Relaxed point defects in Li3PaS4 (P2/c)

Each is one defect in a periodic cell, named by the atoms that it adds and removes. Nearby atoms may have rearranged, and its site needn't be the most stable one. Unless it was free, the lattice is the bulk crystal's, which may come from another functional.

W in place of one Pa atom (Li18Pa5S24W, charge -3, atomic moments summing to 3.5 μB), loosely relaxed in r2SCAN:
48
Lattice="-6.4967 7.6234 -0.0119 2.2986 7.6234 -6.2664 -4.1981 -7.6234 -6.2784" pbc="T T T"
Li -2.339 0.828 -10.978
Pa -5.711 2.7 -11
Li -5.759 7.031 -10.946
S -4.577 0.913 -9.517
S -1.295 2.898 -9.535
S -4.726 8.747 -9.512
S -7.88 2.898 -9.392
S -4.754 4.613 -9.306
S -7.949 6.589 -9.308
Pa -0.297 4.815 -8.01
Li -3.694 6.946 -7.964
Li -6.747 8.457 -7.993
Li -3.629 -0.75 -7.85
Li -3.592 2.679 -7.892
Li -3.616 10.33 -7.925
Li -3.625 -4.906 -7.738
Pa -6.932 4.802 -7.705
Li -7.027 0.899 -7.65
S -2.451 4.627 -6.361
S 0.737 6.599 -6.409
S -5.844 -4.692 -6.281
S -5.778 -0.939 -6.295
S -5.77 6.64 -6.322
S -2.602 8.54 -6.26
S -5.853 10.534 -6.294
S -2.564 12.29 -6.26
S -2.567 -2.962 -6.182
S -2.608 0.952 -6.234
S -9.057 1.111 -6.148
S -5.961 2.89 -6.141
Li -1.41 6.729 -4.803
Li -4.733 -2.765 -4.737
Li -1.545 -0.891 -4.718
Li -4.939 0.863 -4.668
Pa -1.51 2.703 -4.723
W -8.029 2.872 -4.715
Li -4.831 4.866 -4.674
Li -4.751 8.341 -4.708
Li -4.742 12.51 -4.725
S -6.983 4.655 -3.274
S -0.439 0.947 -3.182
S -3.669 2.936 -3.177
S -0.535 4.676 -3.166
S -3.774 -0.968 -3.12
S -3.797 6.686 -3.052
Li -2.672 0.807 -1.58
Pa -2.7 4.913 -1.528
Li -5.844 7.03 -1.451

W in place of one Pa atom (Li18Pa5S24W, charge -2, atomic moments summing to 2.6 μB), loosely relaxed in r2SCAN:
48
Lattice="-6.4967 7.6234 -0.0119 2.2986 7.6234 -6.2664 -4.1981 -7.6234 -6.2784" pbc="T T T"
Li -2.312 0.799 -10.959
Pa -5.725 2.681 -10.947
Li -5.773 7.058 -10.922
S -4.58 0.896 -9.515
S -1.3 2.913 -9.536
S -4.721 8.754 -9.516
S -7.883 2.884 -9.406
S -4.76 4.576 -9.32
S -7.95 6.585 -9.312
Pa -0.294 4.817 -8.012
Li -6.722 8.453 -7.998
Li -3.569 2.68 -7.904
Li -3.619 6.792 -7.853
Li -3.629 10.31 -7.926
Li -3.595 -0.77 -7.834
Li -3.623 -4.893 -7.742
Pa -6.934 4.801 -7.707
Li -7.045 0.923 -7.628
S -2.466 4.647 -6.366
S 0.76 6.609 -6.41
S -5.91 -4.656 -6.286
S -5.805 -0.952 -6.318
S -5.757 6.641 -6.322
S -5.849 10.538 -6.292
S -2.519 12.254 -6.266
S -2.573 -2.951 -6.195
S -2.629 0.958 -6.229
S -9.079 1.12 -6.155
S -5.967 2.892 -6.151
S -2.585 8.549 -6.226
Pa -1.513 2.721 -4.758
Li -1.362 6.716 -4.843
Li -4.726 -2.763 -4.727
Li -1.541 -0.893 -4.721
Li -4.957 0.849 -4.658
W -8.031 2.868 -4.717
Li -4.852 4.863 -4.686
Li -4.777 8.364 -4.726
Li -4.735 12.524 -4.735
S -6.986 4.665 -3.283
S -0.449 0.978 -3.197
S -3.647 2.977 -3.167
S -0.549 4.689 -3.152
S -3.785 -0.96 -3.12
S -3.805 6.697 -3.039
Li -2.671 0.792 -1.59
Pa -2.693 4.938 -1.568
Li -5.878 7.061 -1.468

W in place of one Pa atom (Li18Pa5S24W, atomic moments summing to 0.9 μB), loosely relaxed in r2SCAN:
48
Lattice="-6.4967 7.6234 -0.0119 2.2986 7.6234 -6.2664 -4.1981 -7.6234 -6.2784" pbc="T T T"
Li -2.42 0.762 -10.966
Pa -5.724 2.696 -10.954
Li -5.823 6.813 -11.011
S -1.25 2.916 -9.605
S -4.701 8.747 -9.55
S -4.609 0.92 -9.494
S -7.882 2.915 -9.412
S -4.758 4.597 -9.318
S -7.922 6.632 -9.331
Pa -0.305 4.849 -7.99
Li -3.619 -0.758 -7.861
Li -3.648 2.674 -7.868
Li -3.63 -4.79 -7.802
Li -6.972 8.433 -7.783
Li -3.553 10.453 -7.805
Li -6.958 0.937 -7.74
Pa -6.936 4.834 -7.733
Li -3.52 6.62 -7.658
S -2.461 4.641 -6.369
S 0.771 6.616 -6.424
S -5.869 10.527 -6.352
S -5.897 -4.635 -6.279
S -5.836 -0.922 -6.303
S -5.759 6.659 -6.337
S -2.522 12.303 -6.262
S -2.513 -2.978 -6.174
S -2.617 0.964 -6.245
S -2.594 8.583 -6.242
S -9.052 1.189 -6.086
S -6.037 2.901 -6.11
Li -4.732 -2.714 -4.789
Li -1.538 -0.895 -4.759
Li -4.727 0.813 -4.813
Li -1.399 6.743 -4.808
Pa -1.499 2.722 -4.741
Li -4.83 4.891 -4.687
Li -4.764 8.373 -4.727
Li -4.733 12.533 -4.727
W -7.98 2.628 -4.566
S -7.035 4.607 -3.335
S -0.442 0.985 -3.196
S -3.656 2.981 -3.174
S -0.539 4.698 -3.154
S -3.804 -0.964 -3.108
S -3.813 6.7 -3.039
Li -2.677 0.839 -1.592
Pa -2.687 4.954 -1.567
Li -5.902 6.999 -1.559

N in place of one S atom (Li18NPa6S23, charge -1), loosely relaxed in r2SCAN:
48
Lattice="-6.4967 7.6234 -0.0119 2.2986 7.6234 -6.2664 -4.1981 -7.6234 -6.2784" pbc="T T T"
Li -2.526 0.565 -11.112
Pa -5.691 2.678 -10.973
Li -5.745 6.829 -10.972
S -4.551 0.95 -9.484
S -7.856 2.943 -9.425
N -0.785 3.336 -9.444
S -4.723 4.635 -9.387
S -7.945 6.674 -9.375
S -4.659 8.586 -9.424
Pa -0.391 4.781 -8.008
Li -3.6 6.879 -7.885
Li -3.618 10.344 -7.854
Li -3.629 -4.911 -7.821
Li -3.595 -0.784 -7.829
Pa -6.881 4.914 -7.831
Li -6.738 8.492 -7.827
Li -6.995 0.903 -7.745
Li -3.81 2.693 -7.688
S 0.667 6.576 -6.382
S -5.848 -4.624 -6.257
S -2.56 -2.888 -6.318
S -5.805 -0.929 -6.338
S -5.958 2.94 -6.254
S -2.541 4.588 -6.332
S -5.765 6.642 -6.332
S -5.865 10.502 -6.278
S -2.492 12.272 -6.267
S -2.624 0.938 -6.241
S -9.191 0.977 -6.187
S -2.579 8.566 -6.219
Li -1.471 6.699 -4.781
Li -4.795 12.486 -4.768
Li -4.688 -2.683 -4.725
Li -1.553 -0.877 -4.692
Li -4.839 0.76 -4.669
Pa -1.513 2.691 -4.728
Li -4.806 4.868 -4.697
Li -4.786 8.391 -4.736
Pa -8.16 2.78 -4.582
S -0.439 0.955 -3.189
S -6.903 4.748 -3.161
S -0.529 4.678 -3.158
S -3.787 -0.934 -3.14
S -3.652 2.958 -3.145
S -3.738 6.703 -3.089
Li -2.682 0.768 -1.614
Pa -2.673 4.942 -1.602
Li -5.981 6.843 -1.572

N in place of one S atom (Li18NPa6S23, charge +1), loosely relaxed in r2SCAN:
48
Lattice="-6.4967 7.6234 -0.0119 2.2986 7.6234 -6.2664 -4.1981 -7.6234 -6.2784" pbc="T T T"
Pa -5.71 2.642 -11.005
Li -2.707 0.525 -10.778
Li -5.641 6.388 -10.748
S -4.758 8.525 -9.569
S -7.859 2.792 -9.526
S -4.638 0.879 -9.443
S -1.347 2.929 -9.448
S -7.955 6.541 -9.393
S -4.798 4.546 -9.327
Li -6.647 0.763 -8.092
Li -3.634 -4.806 -8.045
Li -3.619 -0.765 -7.852
Li -6.866 8.367 -7.874
Li -3.637 2.689 -7.792
Pa -7.031 4.722 -7.771
Pa -0.413 4.909 -7.81
Li -3.712 6.802 -7.832
Li -3.632 10.28 -7.825
N -8.715 3.449 -6.67
S -5.818 6.547 -6.363
S 0.811 6.654 -6.361
S -5.939 -0.901 -6.294
S -2.593 8.521 -6.256
S -5.905 10.552 -6.281
S -5.825 -4.673 -6.244
S -2.593 0.885 -6.172
S -5.785 2.889 -6.187
S -2.517 4.634 -6.24
S -2.514 12.269 -6.248
S -2.686 -2.606 -6.045
Li -4.697 4.873 -4.765
Li -4.751 8.33 -4.763
Li -4.762 12.44 -4.759
Li -1.283 -0.839 -4.673
Li -4.809 0.763 -4.699
Pa -1.518 2.652 -4.68
Pa -7.967 2.834 -4.717
Li -1.563 6.686 -4.703
Li -4.914 -2.728 -4.583
S -0.392 0.935 -3.134
S -3.649 2.919 -3.106
S -6.991 4.639 -3.08
S -0.53 4.657 -3.112
S -3.788 6.641 -3.069
S -3.805 -0.976 -3.036
Li -6.036 6.571 -1.829
Li -2.681 0.854 -1.564
Pa -2.679 4.902 -1.544

N in place of one S atom (Li18NPa6S23, atomic moments summing to 0.8 μB), loosely relaxed in r2SCAN:
48
Lattice="-6.4967 7.6234 -0.0119 2.2986 7.6234 -6.2664 -4.1981 -7.6234 -6.2784" pbc="T T T"
Li -2.297 0.852 -11.043
Pa -5.723 2.702 -10.997
Li -5.798 6.728 -10.967
S -4.611 0.951 -9.507
S -4.652 8.492 -9.49
S -7.862 2.928 -9.437
S -1.427 2.942 -9.38
S -4.752 4.666 -9.418
S -7.952 6.671 -9.387
Li -6.64 0.917 -7.989
Li -3.599 -0.772 -7.85
Pa -0.352 4.893 -7.883
Li -3.629 10.345 -7.878
Li -3.612 2.731 -7.843
Pa -6.898 4.899 -7.847
Li -3.629 6.839 -7.845
Li -6.883 8.493 -7.842
Li -3.559 -5.009 -7.587
S 0.806 6.677 -6.384
S -5.887 -4.637 -6.297
S -2.569 -2.975 -6.339
S -5.831 -0.906 -6.335
S -5.921 2.896 -6.336
S -2.483 4.685 -6.291
S -5.804 6.638 -6.31
S -5.869 10.573 -6.278
S -2.531 12.327 -6.285
S -2.6 0.96 -6.192
S -2.605 8.583 -6.246
N -9.195 1.265 -5.913
Pa -8.151 2.508 -4.816
Li -1.448 6.744 -4.76
Li -4.775 -2.722 -4.727
Li -1.512 -0.904 -4.708
Li -4.781 0.766 -4.71
Pa -1.51 2.718 -4.695
Li -4.836 4.86 -4.722
Li -4.784 8.391 -4.72
Li -4.782 12.527 -4.724
S -7.089 4.513 -3.274
S -3.678 2.993 -3.162
S -0.577 4.741 -3.172
S -3.731 -0.963 -3.111
S -0.416 1.008 -3.118
S -3.83 6.747 -3.016
Li -2.655 0.864 -1.585
Pa -2.694 4.97 -1.58
Li -5.8 7.141 -1.387

N in place of one S atom (Li18NPa6S23, charge +3), loosely relaxed in r2SCAN:
48
Lattice="-6.4967 7.6234 -0.0119 2.2986 7.6234 -6.2664 -4.1981 -7.6234 -6.2784" pbc="T T T"
Li -5.855 6.668 -11.36
Li -2.628 0.75 -11.341
Pa -5.643 2.708 -11.02
S -4.524 0.975 -9.528
S -7.815 3.154 -9.492
S -7.622 7.179 -9.493
S -4.656 4.693 -9.442
N -0.643 2.743 -9.336
S -6.435 8.892 -9.054
Li -3.633 -4.838 -7.974
Li -6.942 0.934 -7.873
Pa -0.308 4.655 -7.927
Pa -6.738 4.994 -7.92
Li -3.791 -0.633 -7.735
Li -3.734 2.634 -7.738
Li -3.399 10.506 -7.7
Li -3.317 6.561 -7.583
Li -6.872 8.363 -6.849
S -2.47 -2.766 -6.43
S -9.157 1.056 -6.353
S -5.938 2.967 -6.351
S -2.462 4.532 -6.364
S 0.725 6.486 -6.438
S -5.533 6.571 -6.361
S -5.897 -0.816 -6.286
S -2.526 8.602 -6.295
S -2.485 12.316 -6.308
S -5.769 -4.561 -6.247
S -2.598 0.923 -6.168
S -5.818 10.485 -6.181
Pa -8.156 2.895 -4.919
Li -4.835 12.356 -4.922
Li -5.02 -2.558 -4.812
Li -4.488 0.57 -4.747
Li -4.726 4.832 -4.656
Li -1.447 6.735 -4.74
Li -4.673 8.396 -4.678
Pa -1.523 2.713 -4.631
Li -1.618 -0.903 -4.543
S -0.436 0.921 -3.197
S -6.939 4.585 -3.225
S -3.772 -1.185 -3.131
S -3.685 2.936 -3.118
S -0.494 4.73 -3.147
S -3.703 6.695 -3.116
Li -5.926 6.806 -1.679
Li -2.66 0.715 -1.629
Pa -2.641 4.978 -1.585

N in place of one S atom (Li18NPa6S23, charge +2, atomic moments summing to 0.7 μB), loosely relaxed in r2SCAN:
48
Lattice="-6.4967 7.6234 -0.0119 2.2986 7.6234 -6.2664 -4.1981 -7.6234 -6.2784" pbc="T T T"
Li -2.161 0.319 -11.231
Pa -5.847 2.804 -11.128
Li -5.674 6.776 -11.042
S -1.854 2.113 -9.461
S -7.858 2.845 -9.454
N -1.184 3.605 -9.509
S -4.744 4.437 -9.356
S -4.786 8.559 -9.418
S -8.067 6.539 -9.3
Li -3.687 -4.949 -7.881
Pa -0.43 5.001 -7.917
Li -3.684 6.869 -7.854
Li -3.742 10.381 -7.918
Pa -6.931 4.801 -7.804
Li -6.838 8.292 -7.727
Li -7.146 0.842 -7.612
Li -3.527 -1.06 -7.549
Li -3.799 2.824 -7.453
S -5.799 -0.932 -6.368
S -5.97 10.568 -6.381
S -5.965 -4.658 -6.267
S -2.627 -3.013 -6.292
S -9.139 0.913 -6.299
S -2.691 0.942 -6.264
S -2.594 4.641 -6.341
S -5.821 6.559 -6.317
S 0.536 6.702 -6.251
S -2.569 12.341 -6.295
S -6.043 2.859 -6.185
S -2.651 8.59 -6.217
Li -1.753 6.426 -4.884
Pa -1.564 2.689 -4.753
Li -1.558 -0.881 -4.698
Li -4.896 0.838 -4.698
Li -4.883 4.848 -4.66
Li -4.844 8.368 -4.73
Li -4.937 12.456 -4.732
Li -4.73 -2.657 -4.63
Pa -8.264 2.691 -4.606
S -0.479 0.951 -3.229
S -3.694 2.993 -3.167
S -7.049 4.699 -3.159
S -0.561 4.679 -3.187
S -3.832 -0.835 -3.107
S -3.693 6.744 -3.135
Li -5.983 6.86 -1.687
Li -2.702 0.946 -1.601
Pa -2.674 4.951 -1.632
